Relaxed structures from a DFT study of these cases:
- an O vacancy near the interface of amorphous Al2O3 on amorphous InGaZn4O7
- an O vacancy with added H near the interface of amorphous Al2O3 on amorphous InGaZn4O7

They can include metastable forms and reference structures, such as a clean host or a free molecule. Learned potentials proposed many of the starting structures, and made any amorphous part.

A periodic cell (Al52Ga11HIn11O154Zn44, charge +1), relaxed in r2SCAN:
273
Lattice="11 0 0 0 11 0 0 0 25.5228" pbc="T T T"
O 2.185 0.316 0.018
Al 3.627 1.347 0.053
Zn 3.575 4.383 0.054
Zn 0.555 1.317 0.197
O 5.522 3.877 0.169
O 8.569 7.753 0.183
Al 10.684 4.573 0.354
Zn 2.268 6.95 0.361
Zn 10.524 7.901 0.439
Zn 5.096 8.639 0.39
Ga 6.652 0.495 0.517
O 7.006 9.725 0.592
In 7.569 5.816 0.667
O 3.213 8.832 0.792
Zn 8.628 2.299 1.42
O 2.993 5.591 1.444
O 6.019 7.197 1.437
O 3.97 1.863 1.711
O 10.428 1.546 1.833
O 6.892 1.351 2.128
O 7.769 3.977 2.058
O 10.851 4.464 2.146
O 0.871 7.6 2.094
In 7.752 8.449 2.132
In 5.721 3.177 2.263
Zn 4.468 6.51 2.373
Zn 1.35 5.697 2.57
O 8.698 6.595 2.574
Zn 2.367 8.881 2.616
Zn 10.704 10.888 2.789
Ga 3.064 0.937 3.045
O 9.545 9.351 2.981
O 1.675 10.666 3.044
Zn 0.335 2.764 3.164
O 4.881 4.857 3.296
Zn 10.484 7.663 3.52
In 8.952 4.805 3.631
O 3.806 7.901 3.612
O 6.966 9.583 3.671
O 2.162 2.408 3.801
O 4.41 10.968 3.829
Zn 6.333 0.611 3.861
O 5.511 2.487 4.378
O 1.953 5.456 4.438
Zn 5.26 8.966 4.423
In 3.43 3.833 4.622
Ga 8.662 10.005 4.63
O 10.204 3.358 4.703
O 10.303 0.157 4.803
Zn 5.775 5.732 4.786
O 0.945 8.382 4.843
O 9.955 6.316 5.043
Zn 2.619 7.287 5.056
Zn 1.084 10.336 5.111
O 7.58 4.994 5.272
O 7.683 0.423 5.392
O 6.373 7.362 5.549
Zn 4.319 0.524 5.704
In 0.376 4.819 5.734
Zn 9.446 1.557 5.931
Ga 8.148 6.845 5.917
O 8.924 8.644 5.858
O 4.665 4.643 6.035
O 2.458 0.212 6.178
In 6.477 3.216 6.158
O 5.082 9.75 6.208
O 1.817 3.545 6.624
In 10.787 7.976 6.583
O 3.289 7.718 6.809
Zn 6.659 10.758 6.938
Zn 1.505 1.611 6.988
O 5.423 1.442 7.052
O 8.229 2.485 7.148
Zn 5.356 8.107 7.18
O 0.569 6.161 7.412
Zn 2.851 9.594 7.411
O 10.712 1.464 7.618
O 0.821 9.44 7.563
O 8.706 6.84 7.754
Zn 4.689 5.104 7.879
O 6.242 4.025 8.191
Zn 2.319 6.811 8.173
Ga 1.943 3.792 8.472
O 5.585 6.725 8.507
O 6.769 9.57 8.471
Zn 4.239 1.203 8.57
Zn 9.708 2.86 8.569
Zn 0.057 10.824 8.658
Zn 7.007 2.341 8.768
Zn 7.298 5.598 8.826
O 2.549 2.095 8.879
Zn 10.226 5.715 8.913
O 3.88 10.304 8.943
O 3.115 5.102 8.995
In 8.41 8.48 9.157
O 0.39 4.013 9.396
O 8.78 4.473 9.374
O 9.51 10.149 9.716
O 2.399 7.718 9.815
O 5.699 1.413 9.933
O 8.539 2.064 10.093
Zn 5.719 10.299 10.071
O 10.403 7.149 10.219
Zn 5.576 7.486 10.222
O 1.151 10.965 10.292
O 7.487 7.077 10.442
In 2.825 9.609 10.671
Ga 8.551 0.389 10.833
Zn 3.581 5.025 10.882
In 2.14 1.687 10.983
Ga 1.069 7.263 10.972
Ga 8.394 3.718 11.132
O 4.762 8.796 11.241
Ga 5.422 2.482 11.394
O 3.703 3.163 11.438
O 6.551 3.985 11.364
Zn 0.397 4.4 11.363
O 7.155 10.396 11.39
Zn 10.769 9.981 11.464
O 3.494 0.287 11.817
Zn 8.945 6.954 11.767
O 9.613 4.963 11.857
O 1.813 5.737 11.858
O 1.208 8.772 12.009
O 9.754 0.44 12.213
O 0.727 2.68 12.165
O 4.526 5.922 12.386
O 9.435 8.662 12.629
Zn 6.383 5.306 12.844
O 8.414 2.65 12.862
Zn 4.852 7.989 12.988
O 5.615 1.652 13.141
Ga 10.162 2.015 13.148
Zn 7.828 9.651 13.055
Al 2.901 5.943 13.336
Al 4.101 0.536 13.423
O 7.949 6.235 13.598
Zn 0.083 8.493 13.683
Zn 9.733 5.362 13.805
O 3.098 7.587 13.848
Ga 7.123 2.419 14.139
Zn 1.544 2.721 14.132
Zn 4.341 3.213 14.101
O 6.387 8.393 14.103
O 3.163 1.681 14.275
O 2.767 4.459 14.28
O 0.128 6.682 14.304
O 0.206 1.248 14.405
O 10.462 3.699 14.388
O 6.173 4.056 14.389
O 4.24 10.003 14.359
O 7.229 10.703 14.616
O 1.266 9.628 14.815
Al 7.549 7.315 14.975
Al 2.866 8.911 14.955
Al 5.811 9.819 15.272
Al 0.38 10.989 15.536
O 7.819 1.92 15.791
O 8.954 7.831 15.914
Al 8.161 0.209 15.999
O 4.257 5.712 16.01
Al 0.191 6.71 16.048
O 9.727 10.415 15.956
Al 10.736 3.765 16.099
Al 5.884 4.806 16.084
O 1.494 3.29 16.249
O 4.578 3.256 16.202
Al 3.021 4.366 16.175
O 6.696 6.419 16.2
H 1.683 6.008 16.267
O 5.333 0.192 16.565
O 10.128 5.409 16.61
O 3.14 8.333 16.589
O 6.329 8.926 16.712
O 0.917 0.544 17.038
O 7.407 4.203 16.995
Al 9.715 8.964 16.983
O 0.32 8.189 17.073
Al 4.845 1.789 17.155
O 9.854 2.873 17.267
Al 1.607 2.005 17.529
Al 7.964 2.565 17.545
Al 3.558 6.504 17.482
Al 8.606 5.361 17.586
O 7.74 0.02 17.734
Al 6.434 7.468 17.792
O 3.029 4.754 17.932
Al 1.9 8.637 17.854
O 3.277 1.55 17.951
Al 6.082 10.254 17.994
O 6.178 2.366 18.221
O 5.062 6.524 18.457
O 7.8 6.604 18.553
O 2.44 7.201 18.662
O 9.481 9.442 18.682
O 2.22 10.038 18.835
O 1.097 2.944 18.929
O 8.779 1.913 19.114
Al 10.206 3.069 19.128
O 9.188 4.577 19.132
O 5.97 8.819 19.089
Al 8.938 0.148 19.254
O 5.091 0.153 19.326
Al 3.325 0.346 19.257
Al 2.502 4.186 19.503
Al 5.756 3.107 19.747
O 3.95 3.12 20.102
O 6.473 4.697 20.084
O 1.135 5.295 20.089
Al 5.205 5.929 20.119
O 0.728 8.412 20.144
Al 9.998 8.511 20.075
Al 8.186 5.63 20.175
O 10.678 0.259 20.269
Al 2.022 6.963 20.364
Al 1.181 10.146 20.429
O 9.327 7.004 20.479
Al 5.039 8.646 20.589
O 7.752 10.804 20.567
O 3.573 5.583 20.651
O 2.448 0.424 20.797
Al 6.104 0.35 20.878
O 10.541 3.025 20.96
O 3.308 8.339 20.998
O 5.902 2.073 21.166
O 5.861 7.164 21.211
Al 0.572 4.36 21.444
Al 10.747 1.424 21.687
O 9.526 9.192 21.66
O 5.29 9.993 21.67
Al 4.244 2.637 21.857
O 8.378 5.551 22.043
O 2.196 3.753 22.056
O 1.832 6.639 22.161
Al 9.03 7.3 22.208
Al 8.403 10.483 22.241
O 0.954 10.066 22.366
O 9.233 1.126 22.532
Al 3.289 5.337 22.529
Al 2.353 0.315 22.592
O 3.96 1.15 22.782
O 4.716 4.088 22.82
Al 2.974 8.074 22.771
O 6.837 0.321 23.005
O 1.069 1.609 22.955
O 10.792 4.809 22.982
O 7.634 7.941 23.022
Al 5.975 7.223 23.106
O 4.211 6.831 23.18
O 10.438 7.495 23.294
O 7.555 3.378 23.402
Al 8.959 4.576 23.353
Al 10.618 9.314 23.387
Al 5.071 10.568 23.4
O 3.257 9.849 23.507
Al 7.899 1.659 23.559
Al 0.816 6.354 23.675
Al 1.647 3.258 23.79
O 8.967 9.951 23.911
Al 6.044 4.215 24.005
O 2.281 5.087 24.105
O 5.755 8.87 24.105
O 6.536 5.879 24.223
O 1.935 7.868 24.244
Al 7.707 8.89 24.57
O 3.026 2.732 24.768
Al 2.124 9.57 25.031
O 5.054 0.411 25.096
O 0.397 3.151 25.12
O 9.076 4.729 25.135
O 0.3 9.549 25.102
O 8.022 1.473 25.284
O 0.347 6.141 25.444

A periodic cell (Al52Ga11HIn11O154Zn44, charge +3), relaxed in r2SCAN:
273
Lattice="11 0 0 0 11 0 0 0 25.5228" pbc="T T T"
Al 3.618 1.379 0.034
Zn 3.543 4.4 0.067
Zn 0.552 1.357 0.193
O 5.504 3.921 0.193
O 8.55 7.754 0.2
Al 10.68 4.592 0.382
Zn 2.237 6.994 0.41
Zn 5.082 8.664 0.425
Ga 6.63 0.508 0.543
Zn 10.502 7.911 0.472
O 6.986 9.737 0.618
In 7.546 5.822 0.696
O 3.199 8.864 0.806
Zn 8.606 2.334 1.422
O 2.98 5.607 1.452
O 6.005 7.206 1.454
O 3.926 1.914 1.696
O 10.412 1.579 1.821
O 6.86 1.382 2.144
O 7.744 3.997 2.088
O 0.876 7.607 2.114
In 7.732 8.448 2.147
O 10.841 4.476 2.175
In 5.693 3.205 2.278
Zn 4.456 6.516 2.386
Zn 1.348 5.7 2.593
O 8.7 6.611 2.604
Zn 2.37 8.893 2.633
Zn 10.67 10.894 2.718
Ga 3.047 0.968 3.026
O 9.536 9.355 2.96
O 1.657 10.694 2.991
Zn 0.324 2.769 3.175
O 4.877 4.884 3.337
Zn 10.474 7.668 3.52
O 3.796 7.906 3.63
In 8.941 4.815 3.651
O 6.95 9.582 3.684
Zn 6.306 0.606 3.844
O 2.143 2.406 3.848
O 4.385 10.978 3.804
O 5.434 2.499 4.402
Zn 5.25 8.962 4.441
O 1.955 5.46 4.456
In 3.438 3.842 4.647
Ga 8.665 10.018 4.605
O 10.196 3.363 4.732
O 10.299 0.175 4.754
Zn 5.742 5.778 4.835
O 0.962 8.409 4.844
Zn 1.097 10.367 4.989
O 9.957 6.333 5.062
Zn 2.627 7.282 5.082
O 7.563 5.021 5.289
O 7.672 0.438 5.352
O 6.371 7.401 5.586
Zn 4.294 0.553 5.669
In 0.38 4.84 5.74
O 8.945 8.673 5.845
Zn 9.413 1.576 5.851
Ga 8.153 6.884 5.902
O 4.643 4.676 6.094
O 2.424 0.199 6.154
In 6.434 3.265 6.153
O 5.005 9.758 6.215
O 1.827 3.552 6.638
In 10.809 8.011 6.575
Zn 1.453 1.65 6.819
O 3.297 7.668 6.845
Zn 6.632 10.76 6.868
O 5.409 1.449 7.044
O 8.195 2.461 7.115
Zn 5.352 8.123 7.231
Zn 2.878 9.576 7.342
O 0.588 6.178 7.418
O 10.712 1.417 7.546
O 8.692 6.879 7.745
O 0.897 9.302 7.717
Zn 4.655 5.112 7.969
O 6.22 4.007 8.227
Zn 2.327 6.826 8.246
Zn 9.71 2.837 8.435
O 6.739 9.601 8.411
Zn 4.209 1.144 8.529
Ga 1.969 3.779 8.482
O 5.577 6.746 8.567
Zn 0.111 10.81 8.584
Zn 6.949 2.249 8.661
Zn 7.267 5.639 8.723
Zn 10.227 5.777 8.832
O 2.595 2.112 8.948
O 3.843 10.271 8.929
O 3.084 5.073 9.123
O 8.797 4.498 9.178
In 8.301 8.474 9.15
O 0.35 3.933 9.322
O 9.524 10.104 9.636
O 5.691 1.373 9.894
O 2.496 7.549 9.988
Zn 5.677 10.209 10.038
O 8.58 2.045 10.065
O 10.414 7.098 10.257
O 1.127 10.941 10.282
Zn 5.529 7.283 10.419
O 7.528 7.042 10.473
Ga 8.534 0.327 10.699
In 2.831 9.579 10.661
Ga 8.377 3.773 10.833
In 2.122 1.676 10.95
Ga 1.055 7.202 11.026
Zn 3.458 5.196 11.099
Zn 0.272 4.272 11.215
Ga 5.442 2.482 11.306
O 4.758 8.858 11.254
Zn 10.743 9.86 11.291
O 7.199 10.286 11.283
O 6.647 3.889 11.374
O 3.775 3.273 11.641
O 3.43 0.338 11.821
O 9.518 4.868 11.803
Zn 8.991 6.909 11.77
O 1.496 5.634 12.031
O 4.886 6.154 11.994
O 1.214 8.756 11.995
O 9.674 0.272 12.176
O 0.694 2.61 12.187
Zn 6.426 5.304 12.745
O 9.435 8.563 12.722
O 5.713 1.559 12.98
Ga 10.184 1.78 12.993
Zn 4.757 7.934 12.978
Zn 7.798 9.615 12.998
O 8.607 2.748 13.22
Al 4.176 0.626 13.358
Zn 0.127 8.673 13.638
Zn 4.22 3.483 13.682
Zn 9.165 4.629 13.721
O 7.939 6.114 13.739
Al 1.306 5.5 13.822
Ga 7.07 2.209 14.113
O 3.197 7.667 14.119
O 6.41 8.425 14.055
Zn 1.621 2.569 14.227
O 3.357 1.815 14.305
O 6.144 3.951 14.283
O 2.627 4.44 14.33
O 4.275 10.125 14.286
O 10.957 4.368 14.426
O 0.516 6.923 14.507
O 0.002 1.54 14.585
O 1.215 9.931 14.648
O 7.195 10.806 14.55
H 3.357 6.999 14.894
Al 2.825 9.221 14.939
Al 7.423 7.293 14.997
Al 5.794 9.847 15.22
Al 0.261 0.119 15.563
O 7.748 1.943 15.861
O 8.962 7.8 15.935
O 9.622 10.471 15.929
Al 8.027 0.233 16.041
Al 6.118 4.625 15.987
Al 10.639 7.071 15.984
O 3.406 6.076 16.078
O 6.345 6.387 16.079
Al 10.889 3.953 16.163
Al 3.053 4.351 16.238
O 1.549 3.301 16.337
O 4.687 3.498 16.314
O 5.412 0.259 16.554
O 6.396 8.918 16.642
O 3.084 8.979 16.596
O 10.292 5.564 16.768
O 7.614 4.292 16.883
O 0.231 8.383 17.026
O 0.844 0.611 17.062
Al 9.595 9.126 17.071
Al 4.898 1.871 17.157
O 9.902 3.06 17.244
Al 8.052 2.641 17.524
Al 1.621 2.011 17.614
Al 8.755 5.37 17.7
Al 3.437 6.32 17.785
Al 6.321 7.433 17.756
Al 1.868 8.824 17.797
O 7.737 10.938 17.776
O 3.318 1.569 17.934
Al 6.048 10.251 17.989
O 2.986 4.633 18.068
O 6.254 2.469 18.203
O 7.775 6.624 18.435
O 5.034 6.421 18.489
O 2.317 7.321 18.611
O 9.481 9.495 18.765
O 2.129 10.137 18.914
O 8.848 1.92 19.025
O 1.097 2.903 19.03
O 5.825 8.782 19.008
Al 10.242 3.089 19.183
O 9.179 4.59 19.231
O 5.113 0.189 19.336
Al 8.95 0.181 19.317
Al 3.331 0.384 19.301
Al 2.498 4.142 19.705
Al 5.796 3.107 19.771
O 6.492 4.708 20.121
O 1.079 5.348 20.083
Al 9.97 8.551 20.145
O 3.999 3.078 20.165
Al 8.141 5.644 20.249
Al 5.202 5.909 20.185
O 0.686 8.455 20.228
O 10.656 0.316 20.326
Al 1.923 7.041 20.363
O 9.206 7.072 20.481
Al 1.157 10.207 20.496
O 3.552 5.571 20.641
Al 5 8.644 20.585
O 7.762 10.826 20.599
Al 6.116 0.344 20.919
O 2.465 0.466 20.853
O 10.491 3.073 21.009
O 3.277 8.337 20.981
O 5.987 2.08 21.187
O 5.864 7.181 21.204
Al 0.495 4.448 21.464
Al 10.732 1.474 21.745
O 9.518 9.226 21.716
O 5.287 9.978 21.67
Al 4.353 2.612 21.902
O 2.134 3.828 21.983
O 8.378 5.579 22.083
O 1.806 6.665 22.16
Al 9.005 7.331 22.248
Al 8.398 10.508 22.294
O 0.935 10.125 22.419
Al 3.257 5.356 22.526
Al 2.358 0.354 22.641
O 9.216 1.158 22.577
O 4.004 1.146 22.808
O 4.711 4.109 22.819
Al 2.957 8.087 22.774
O 6.819 0.328 23.014
O 1.077 1.666 22.968
O 10.759 4.851 23.021
O 7.61 7.984 23.038
Al 5.959 7.254 23.13
O 4.199 6.843 23.152
O 10.426 7.521 23.313
O 7.526 3.408 23.426
Al 8.936 4.598 23.403
Al 10.606 9.341 23.435
Al 5.063 10.556 23.422
O 3.253 9.852 23.503
Al 7.865 1.688 23.582
Al 0.806 6.383 23.702
Al 1.637 3.3 23.776
Al 6.021 4.251 24.032
O 8.954 9.975 23.961
O 2.263 5.099 24.087
O 5.73 8.88 24.131
O 6.527 5.909 24.232
O 1.933 7.877 24.256
Al 7.692 8.906 24.604
O 3.042 2.764 24.724
Al 2.116 9.586 25.037
O 5.039 0.414 25.117
O 0.411 3.191 25.131
O 0.294 9.55 25.143
O 9.06 4.73 25.18
O 7.985 1.495 25.302
O 2.173 0.351 25.477
O 0.338 6.16 25.466

A periodic cell (Al52Ga11HIn11O154Zn44, charge +1), relaxed in r2SCAN:
273
Lattice="11 0 0 0 11 0 0 0 25.5228" pbc="T T T"
Al 3.613 1.359 0.029
Zn 3.531 4.365 0.074
Zn 0.548 1.33 0.246
O 5.484 3.87 0.17
O 8.562 7.747 0.192
Al 10.683 4.559 0.371
Ga 6.618 0.492 0.539
Zn 2.213 7.012 0.464
Zn 10.502 7.886 0.506
Zn 5.078 8.649 0.453
O 6.986 9.722 0.617
In 7.555 5.795 0.72
O 3.193 8.87 0.808
Zn 8.602 2.298 1.445
O 2.981 5.585 1.435
O 6.002 7.191 1.44
O 3.916 1.888 1.681
O 10.401 1.536 1.826
O 6.851 1.366 2.132
O 7.719 3.96 2.072
O 10.85 4.446 2.15
O 0.888 7.584 2.079
In 7.745 8.425 2.162
In 5.665 3.174 2.298
Zn 4.462 6.484 2.392
O 8.672 6.555 2.542
Zn 1.353 5.656 2.605
Zn 2.368 8.896 2.68
Zn 10.719 10.878 2.799
O 9.555 9.325 2.971
O 1.677 10.686 2.999
Ga 3.058 0.949 3.055
Zn 0.332 2.748 3.179
O 4.873 4.851 3.341
Zn 10.523 7.666 3.532
In 8.938 4.787 3.635
O 3.816 7.891 3.609
O 6.979 9.564 3.693
O 4.436 10.939 3.742
Zn 6.362 0.561 3.828
O 2.156 2.417 3.813
O 5.397 2.444 4.446
Zn 5.232 8.995 4.432
O 1.944 5.463 4.458
Ga 8.697 10.004 4.633
O 10.184 3.338 4.705
In 3.414 3.844 4.705
O 10.327 0.148 4.788
Zn 5.754 5.785 4.821
O 1 8.402 4.789
O 9.949 6.344 5.013
Zn 2.644 7.264 5.07
Zn 1.11 10.361 5.183
O 7.708 0.449 5.337
O 7.568 5.01 5.266
Zn 4.422 0.697 5.595
O 6.399 7.412 5.556
Zn 9.457 1.621 5.83
In 0.353 4.833 5.76
Ga 8.175 6.871 5.894
O 8.955 8.678 5.898
O 2.567 0.342 6.085
O 4.692 4.687 6.092
In 6.478 3.28 6.162
O 5.039 9.819 6.207
O 1.901 3.626 6.637
In 10.851 8.026 6.552
Zn 1.551 1.712 6.85
O 3.363 7.731 6.793
Zn 6.687 10.783 6.88
O 5.516 1.474 7.084
O 8.236 2.481 7.119
Zn 5.427 8.144 7.199
Zn 3.042 9.676 7.241
O 0.617 6.234 7.424
O 0.946 9.566 7.367
O 10.777 1.528 7.52
O 8.693 6.804 7.732
Zn 4.703 5.133 7.955
Zn 2.399 6.862 8.169
O 6.248 4.014 8.255
Zn 9.738 2.892 8.433
O 6.806 9.588 8.4
Zn 4.252 1.221 8.514
Ga 1.989 3.87 8.49
Zn 0.112 10.87 8.487
O 5.606 6.771 8.552
Zn 6.989 2.255 8.674
Zn 7.299 5.625 8.751
Zn 10.264 5.755 8.839
O 2.657 2.206 8.937
O 3.92 10.337 8.9
O 3.129 5.17 9.106
In 8.386 8.439 9.104
O 8.829 4.485 9.245
O 0.429 4.03 9.432
O 9.583 10.114 9.609
O 2.392 7.763 9.831
O 5.717 1.371 9.92
Zn 5.728 10.219 9.989
O 8.622 2.023 10.071
O 1.196 0.019 10.155
O 10.377 7.135 10.245
Zn 5.57 7.314 10.393
O 7.541 7.061 10.47
In 2.878 9.67 10.606
Ga 8.559 0.303 10.685
In 2.116 1.768 10.92
Ga 8.426 3.729 10.898
Ga 1.05 7.287 10.929
Zn 3.521 5.189 11.036
O 4.761 8.876 11.228
Zn 10.885 10.017 11.194
Ga 5.453 2.458 11.335
O 7.203 10.306 11.295
O 6.666 3.858 11.392
Zn 0.351 4.405 11.359
O 3.795 3.296 11.653
O 9.533 4.897 11.846
Zn 8.984 6.892 11.771
O 3.34 0.372 11.865
O 1.687 5.809 11.991
O 4.905 6.162 11.986
O 1.149 8.799 11.988
O 9.704 0.211 12.175
O 0.661 2.637 12.178
Zn 6.426 5.269 12.732
Zn 4.755 7.935 12.929
O 5.629 1.543 13.043
Ga 10.164 1.762 12.989
O 9.245 8.394 12.978
Zn 7.747 9.607 12.993
O 8.55 2.683 13.131
Al 4.049 0.668 13.416
Zn 10.999 8.672 13.594
Zn 4.174 3.503 13.667
Al 2.002 6.173 13.74
Zn 9.189 4.618 13.757
O 7.875 6.016 13.807
O 3.103 7.574 13.985
Ga 7.05 2.192 14.098
O 6.321 8.386 14.1
Zn 1.459 2.795 14.151
O 3.207 1.909 14.298
O 6.121 3.916 14.304
O 4.199 10.119 14.302
O 2.705 4.653 14.397
O 0.018 1.428 14.53
O 10.815 4.111 14.489
O 0.555 6.876 14.49
O 7.16 10.761 14.574
O 1.164 9.829 14.653
Al 2.77 9.12 14.856
Al 7.42 7.268 14.978
Al 5.743 9.825 15.229
Al 0.266 0.07 15.542
H 3.608 6.744 15.53
O 7.762 1.914 15.853
Al 10.645 7.013 15.938
Al 8.031 0.199 16.032
Al 6.159 4.6 15.985
O 8.955 7.739 15.959
O 9.619 10.427 15.95
O 6.347 6.372 16.118
Al 10.867 3.921 16.188
Al 3.055 4.317 16.244
O 3.553 6.084 16.244
O 1.558 3.304 16.348
O 4.693 3.506 16.355
O 3.06 8.831 16.512
O 5.37 0.24 16.568
O 6.369 8.91 16.668
O 10.309 5.541 16.798
O 7.639 4.264 16.903
O 0.86 0.569 17.045
O 0.234 8.317 17.025
Al 9.608 9.063 17.062
Al 4.893 1.862 17.166
O 9.924 3.006 17.297
Al 8.064 2.601 17.523
Al 1.614 1.985 17.59
Al 8.771 5.359 17.713
Al 6.339 7.414 17.773
Al 1.871 8.783 17.753
O 7.719 10.942 17.778
O 3.313 1.555 17.938
Al 3.473 6.27 17.977
Al 6.042 10.237 17.996
O 2.969 4.611 18.077
O 6.26 2.445 18.202
O 7.786 6.602 18.463
O 5.085 6.39 18.566
O 2.314 7.312 18.637
O 9.46 9.46 18.751
O 2.151 10.09 18.882
O 1.108 2.864 19.034
O 5.824 8.764 19.023
O 8.822 1.9 19.056
Al 10.24 3.053 19.185
O 9.198 4.572 19.242
O 5.109 0.172 19.345
Al 8.929 0.153 19.304
Al 3.33 0.355 19.288
Al 2.486 4.088 19.735
Al 5.819 3.074 19.773
O 6.522 4.667 20.148
O 1.077 5.334 20.078
Al 9.958 8.536 20.142
O 4.019 3.054 20.157
O 0.675 8.442 20.226
O 10.652 0.287 20.301
Al 8.163 5.62 20.257
Al 5.24 5.862 20.256
Al 1.894 7.035 20.381
O 9.228 7.045 20.49
Al 1.156 10.184 20.476
O 3.563 5.546 20.626
Al 5.001 8.608 20.597
O 7.753 10.788 20.594
O 2.46 0.427 20.834
Al 6.114 0.314 20.937
O 10.492 3.044 21.003
O 3.276 8.306 20.986
O 6.001 2.053 21.187
O 5.882 7.162 21.233
Al 0.482 4.43 21.455
Al 10.732 1.442 21.732
O 9.508 9.206 21.709
O 5.285 9.942 21.674
Al 4.369 2.585 21.896
O 2.136 3.807 21.931
O 8.376 5.566 22.087
O 1.807 6.642 22.159
Al 9.008 7.315 22.256
Al 8.395 10.483 22.292
O 0.92 10.114 22.403
Al 3.253 5.327 22.52
Al 2.353 0.327 22.634
O 9.212 1.135 22.56
O 4.007 1.11 22.773
O 4.72 4.091 22.794
Al 2.965 8.056 22.785
O 1.086 1.652 22.927
O 6.817 0.303 22.997
O 10.751 4.829 23.007
O 4.204 6.806 23.145
O 7.614 7.968 23.05
Al 5.964 7.232 23.159
O 10.44 7.503 23.295
O 7.523 3.383 23.409
Al 8.929 4.578 23.406
Al 10.609 9.32 23.441
Al 5.057 10.519 23.426
O 3.247 9.822 23.486
Al 7.865 1.664 23.579
Al 0.813 6.359 23.711
Al 1.636 3.264 23.765
Al 6.017 4.224 24.036
O 8.957 9.961 23.955
O 2.252 5.053 24.056
O 5.72 8.854 24.137
O 6.535 5.879 24.231
O 1.946 7.842 24.261
Al 7.701 8.893 24.619
O 3.057 2.736 24.685
Al 2.114 9.566 25.038
O 5.032 0.393 25.097
O 0.413 3.155 25.113
O 0.298 9.517 25.13
O 9.062 4.703 25.17
O 7.978 1.471 25.293
O 2.163 0.343 25.411
O 0.333 6.13 25.451
